Relaxed surfaces of Ta3BiTe5 (Cm)

Miller indices refer to the conventional cell with roughly a = 19.5 Å, b = 3.7 Å, c = 9.4 Å, beta = 134.2°. A slab's termination, or an adsorbate's site, needn't be the most stable one. Unless it was free, the lattice is the bulk crystal's, which may come from another functional.

A (001) slab (2 Bi, 6 Ta and 10 Te atoms), relaxed in r2SCAN+D4 with the first 6 atoms held:
18
Lattice="3.5701 0 0 1.7851 9.7281 0 0 0 26.0304" pbc="T T F"
Te 1.785 5.346 10.984
Te 3.57 2.079 11.592
Te 3.57 8.692 11.553
Bi 1.785 7.495 14.439
Te 3.57 4.463 14.558
Te 1.785 1.116 15.129
Bi 1.785 1.002 7.407
Te 1.785 7.702 7.56
Te 3.57 4.333 8.126
Ta 3.57 6.965 9.516
Ta 1.785 2.752 9.619
Ta 1.785 9.699 9.656
Ta 1.785 3.734 16.503
Ta 1.785 9.261 16.601
Ta 3.57 6.459 16.65
Te 3.57 2.116 17.992
Te 1.785 5.456 18.576
Te 3.57 8.586 18.588

A (310) slab (8 Bi, 24 Ta and 40 Te atoms), relaxed in r2SCAN+D4 with the first 18 atoms held:
72
Lattice="9.5361 0 0 -3.7015 17.8332 0 0 0 26.3181" pbc="T T F"
Te 4.868 3.44 13.159
Te -1.751 12.356 13.159
Te 2.174 6.163 13.346
Ta 4.85 6.262 13.272
Te 5.091 15.079 13.346
Ta -1.769 15.179 13.272
Te 6.645 0.122 13.418
Te 0.027 9.039 13.418
Bi 0.874 2.819 13.625
Te 5.767 8.822 13.581
Ta 2.88 8.853 13.558
Bi 3.791 11.736 13.625
Te -0.852 17.739 13.581
Ta 5.797 17.77 13.558
Ta 7.629 2.668 13.739
Ta 1.01 11.585 13.739
Te 7.626 5.478 13.86
Te 1.007 14.395 13.86
Te 1.824 6.2 6.302
Te 3.953 14.435 6.633
Te 3.145 2.341 6.782
Te -1.498 8.387 6.835
Te 5.836 11.294 6.862
Te 7.814 1.139 7.759
Te 6.256 4.878 7.924
Te -0.525 13.622 7.912
Bi 3.845 7.707 7.961
Ta 0.833 8.102 8.014
Ta -1.306 10.996 8.035
Ta 3.522 4.791 8.08
Te 1.525 10.665 8.149
Ta 6.236 13.732 8.125
Bi -2.155 16.632 8.106
Ta 5.398 2.358 8.15
Ta 4.62 16.358 8.253
Te 2.205 4.119 10.314
Te 4.695 1.245 10.432
Ta 4.986 4.177 10.431
Te 0.153 7.043 10.354
Te 5.154 12.92 10.434
Te 3.08 15.905 10.389
Te -1.86 10.201 10.452
Ta -1.641 13.075 10.494
Bi 0.765 0.73 10.697
Ta 5.971 15.594 10.737
Ta 3.009 6.762 10.769
Te 5.861 6.779 10.795
Bi 3.797 9.654 10.789
Te -0.681 15.629 10.818
Ta 7.494 0.719 10.925
Ta 1.006 9.644 10.922
Te 7.827 3.447 10.992
Te 1.222 12.416 11.084
Ta -0.241 1.917 16.016
Ta 4.751 8.295 16.011
Te -2.253 14.317 16.045
Ta -1.713 16.996 16.002
Ta 2.522 10.992 16.05
Te 4.998 5.619 16.201
Te 5.09 17.063 16.249
Ta 7.759 4.459 16.301
Te 2.102 8.257 16.304
Te 6.556 2.09 16.447
Ta 0.479 13.964 16.35
Te -0.142 11.278 16.513
Bi 3.325 13.682 16.704
Bi 1.236 4.41 16.766
Te 5.274 10.955 16.898
Te 0.67 16.43 17.443
Te 2.038 1.526 17.587
Te -0.83 5.911 18.292
Te 5.964 8.669 18.371

A (31-3) slab (5 Bi, 15 Ta and 25 Te atoms), relaxed in r2SCAN+D4 with the first 24 atoms held:
45
Lattice="9.3817 0 0 0.3029 11.1006 0 0 0 28.5554" pbc="T T F"
Te 6.089 1.713 11.762
Te 6.117 5.303 11.783
Ta 3.363 2.051 11.856
Ta 3.34 5.36 12.045
Bi 0.317 5.393 12.111
Ta 3.152 8.622 12.128
Te 0.434 8.908 12.266
Te 0.693 1.587 12.61
Te 3.791 10.882 13.697
Te 4.051 3.491 14.093
Te 4.079 7.081 14.114
Ta 1.325 3.829 14.186
Ta 1.302 7.138 14.376
Bi 7.661 7.171 14.442
Ta 1.114 10.399 14.458
Te 7.777 10.686 14.597
Te 8.037 3.364 14.94
Te 1.451 1.559 16.027
Te 2.013 5.268 16.424
Te 2.041 8.859 16.444
Ta 8.669 5.607 16.517
Ta 8.646 8.916 16.707
Ta 8.155 1.077 16.789
Bi 5.623 8.949 16.773
Bi 3.992 1.94 8.009
Te 5.751 5.304 7.956
Te 5.691 9.319 8.066
Bi 2.007 3.631 9.827
Te 2.51 7.104 9.868
Ta 5.154 7.061 9.915
Ta 4.965 3.541 10.047
Te 2.522 10.887 10.201
Ta 5.124 10.869 10.158
Te 6.034 8.9 11.764
Te 5.352 1.32 16.928
Te 5.901 5.241 17.013
Te 9.032 3.341 18.48
Ta 6.452 2.907 18.777
Te 9.327 7.024 18.811
Ta 6.69 7.387 18.772
Ta 6.875 10.684 18.827
Te 9.534 10.659 18.817
Te 5.394 5.203 19.967
Te 6.256 1.431 20.934
Te 6.329 8.916 20.891

A (31-3) slab (8 Bi, 24 Ta and 40 Te atoms), relaxed in r2SCAN+D4 with the first 18 atoms held:
72
Lattice="9.3817 0 0 0.3029 11.1006 0 0 0 35.5474" pbc="T T F"
Te 1.451 1.559 16.027
Te 2.013 5.268 16.424
Te 2.041 8.859 16.444
Ta 8.669 5.607 16.517
Ta 8.646 8.916 16.707
Ta 8.155 1.077 16.789
Bi 5.623 8.949 16.773
Te 5.437 1.363 16.928
Te 5.999 5.142 17.271
Te 8.794 3.337 18.358
Te 9.357 7.046 18.754
Ta 6.631 7.385 18.848
Te 9.385 10.636 18.775
Ta 6.608 10.694 19.037
Ta 6.117 2.855 19.12
Bi 3.585 10.727 19.103
Te 3.399 3.141 19.258
Te 3.961 6.92 19.602
Te 5.378 5.369 7.756
Te 5.435 9.273 7.851
Bi 3.495 2.015 8.076
Bi 1.655 3.705 9.821
Ta 4.988 7.103 9.794
Ta 4.744 3.687 9.906
Te 2.355 7.149 9.855
Ta 4.929 10.737 9.978
Te 2.326 10.861 10.176
Te 6.04 1.646 11.259
Te 6.075 5.374 11.615
Te 5.978 8.918 11.645
Ta 3.161 2.107 11.71
Ta 3.261 5.298 11.899
Ta 3.151 8.69 12.056
Bi 0.194 5.429 12.18
Te 0.405 8.882 12.288
Te 0.518 1.622 12.613
Te 3.786 10.936 13.629
Te 4.009 3.447 13.957
Te 4.026 7.056 14.022
Ta 1.301 3.835 14.193
Ta 1.322 7.152 14.352
Ta 1.144 10.405 14.433
Bi 7.623 7.178 14.487
Te 7.793 10.709 14.6
Te 8.006 3.367 14.933
Te 6.749 5.108 20.686
Te 7.03 1.308 21.099
Te 7.325 8.82 21.07
Ta 4.588 9.153 21.198
Ta 4.251 1.344 21.396
Bi 1.273 1.42 21.484
Ta 4.08 4.617 21.486
Te 1.364 4.925 21.572
Te 1.925 8.658 21.903
Te 4.83 6.867 23.047
Te 5.325 10.588 23.427
Te 5.056 3.066 23.463
Ta 2.604 10.842 23.559
Ta 2.281 3.218 23.715
Bi 8.608 3.276 23.693
Ta 2.177 6.372 23.724
Te 8.734 6.717 23.931
Te 9.213 10.635 23.943
Te 2.992 8.633 25.482
Ta 0.299 1.65 25.656
Te 2.929 1.259 25.799
Ta 0.514 4.916 25.794
Te 3.176 4.9 25.84
Ta 0.405 8.294 25.8
Te 8.657 10.55 26.911
Te 9.149 3.155 27.776
Te 0.282 6.774 27.92

A (31-2) slab (4 Bi, 12 Ta and 20 Te atoms), relaxed in r2SCAN+D4 with the first 12 atoms held:
36
Lattice="7.9073 0 0 2.7772 10.7518 0 0 0 27.096" pbc="T T F"
Ta 4.796 2.752 11.962
Ta 5.575 5.966 12.177
Ta 6.158 9.178 12.339
Bi 2.794 6.634 13.16
Te 3.738 10.022 13.301
Te 2.434 2.807 13.489
Te 4.945 0.373 13.658
Te 6.418 3.838 13.896
Te 7.257 7.329 13.936
Ta 3.99 4.738 14.817
Ta 4.769 7.953 15.032
Ta 2.575 0.412 15.194
Te 6.684 5.666 7.504
Te 7.371 9.476 7.506
Bi 4.368 2.829 7.946
Ta 5.132 0.264 9.584
Ta 7.029 7.386 9.555
Ta 6.186 3.973 9.735
Bi 3.431 4.68 10.336
Te 4.586 8 10.345
Te 2.865 0.902 10.655
Te 7.213 1.675 10.768
Te 8.096 5.391 11.071
Te 8.758 8.913 11.062
Bi 9.854 8.716 15.959
Te 7.986 1.32 16.139
Te 1.457 4.969 16.057
Te 4.329 2.315 16.602
Te 5.532 5.823 16.855
Te 6.494 9.317 16.863
Ta 3.129 6.77 17.522
Ta 4.016 9.933 17.612
Ta 1.927 2.491 17.653
Te 1.749 4.861 19.068
Te 1.987 0.895 19.73
Te 3.683 8.17 19.704

A (201) slab (3 Bi, 9 Ta and 15 Te atoms), relaxed in r2SCAN+D4 with the first 11 atoms held:
27
Lattice="3.5701 0 0 1.7851 17.6581 0 0 0 28.67" pbc="T T F"
Bi 1.785 8.807 11.992
Te 3.57 17.489 12.719
Te 3.57 6.069 13.301
Ta 1.785 11.275 13.288
Te 1.785 14.191 13.52
Ta 3.57 8.727 14.431
Te 1.785 3.222 15.15
Ta 1.785 6.157 15.374
Te 3.57 11.431 15.371
Bi 1.785 17.531 15.842
Te 1.785 8.555 16.569
Te 3.57 4.099 7.801
Bi 1.785 0.223 8.129
Ta 1.785 2.7 9.323
Te 1.785 14.983 9.429
Ta 1.785 17.585 10.604
Te 3.57 12.135 11.299
Te 3.57 2.689 11.426
Ta 3.57 15.085 11.521
Ta 3.57 2.362 17.142
Te 3.57 14.837 17.176
Te 3.57 5.274 17.38
Ta 3.57 17.543 18.258
Te 1.785 2.565 19.241
Ta 1.785 14.92 19.268
Te 1.785 17.295 20.435
Te 3.57 13.544 20.849

A (20-3) slab (4 Bi, 12 Ta and 20 Te atoms), relaxed in r2SCAN+D4 with the first 17 atoms held:
36
Lattice="3.5701 0 0 1.7851 23.7479 0 0 0 28.541" pbc="T T F"
Ta 1.785 1.522 11.948
Te 3.57 19.989 12.503
Te 3.57 8.73 12.737
Ta 3.57 4.089 12.897
Te 1.785 23.291 12.883
Te 1.785 12.097 13.176
Ta 1.785 6.771 13.678
Bi 3.57 15.03 13.954
Te 1.785 2.573 14.412
Ta 3.57 10.819 14.81
Te 3.57 5.538 15.365
Te 1.785 18.028 15.6
Te 1.785 8.84 15.746
Ta 1.785 13.387 15.759
Te 3.57 21.394 16.039
Ta 3.57 16.068 16.541
Bi 3.57 0.579 16.817
Te 3.57 17.282 7.434
Bi 1.785 20.271 8.153
Ta 1.785 15.981 9.092
Te 3.57 13.941 9.592
Te 3.57 23.176 9.847
Ta 3.57 18.647 10.005
Te 3.57 2.809 10.297
Ta 1.785 21.224 10.819
Bi 1.785 5.73 11.054
Te 1.785 17.06 11.486
Te 3.57 11.855 17.296
Ta 1.785 20.119 17.677
Te 1.785 14.839 18.241
Te 3.57 18.131 18.623
Ta 3.57 22.613 18.594
Te 1.785 3.826 18.725
Ta 3.57 1.815 19.254
Te 1.785 21.168 20.185
Te 1.785 0.544 20.943

A (401) slab (5 Bi, 15 Ta and 25 Te atoms), relaxed in r2SCAN+D4 with the first 29 atoms held:
45
Lattice="3.5701 0 0 1.7851 26.6618 0 0 0 32.1021" pbc="T T F"
Ta 1.785 11.56 12.094
Ta 3.57 24.27 12.348
Te 3.57 21.334 12.55
Te 3.57 6.411 12.859
Te 1.785 0.154 13.183
Ta 3.57 9.204 13.594
Bi 1.785 18.12 13.718
Te 3.57 12.015 14.133
Te 1.785 23.668 14.452
Ta 1.785 20.749 14.644
Ta 1.785 6.797 14.898
Te 1.785 3.861 15.1
Te 3.57 15.6 15.409
Te 1.785 9.343 15.733
Ta 3.57 18.393 16.144
Bi 3.57 0.647 16.268
Te 3.57 21.204 16.683
Te 3.57 6.195 17.002
Ta 3.57 3.276 17.194
Ta 1.785 15.986 17.447
Te 1.785 13.049 17.65
Te 3.57 24.789 17.959
Te 1.785 18.531 18.283
Ta 1.785 0.92 18.694
Bi 3.57 9.835 18.818
Te 1.785 3.731 19.233
Te 3.57 15.384 19.552
Ta 3.57 12.465 19.744
Ta 1.785 25.175 19.997
Te 3.57 3.667 7.697
Bi 3.57 26.539 8.585
Ta 1.785 2.502 9.405
Te 1.785 23.867 10.292
Te 3.57 12.804 10.429
Bi 1.785 8.997 11.114
Ta 1.785 26.611 11.078
Te 3.57 2.8 11.487
Te 1.785 7.35 20.518
Te 3.57 1.016 20.875
Ta 1.785 10.178 21.21
Te 3.57 24.002 21.746
Te 1.785 12.97 21.791
Ta 3.57 7.725 22.577
Te 3.57 10.242 23.399
Te 1.785 6.583 24.335
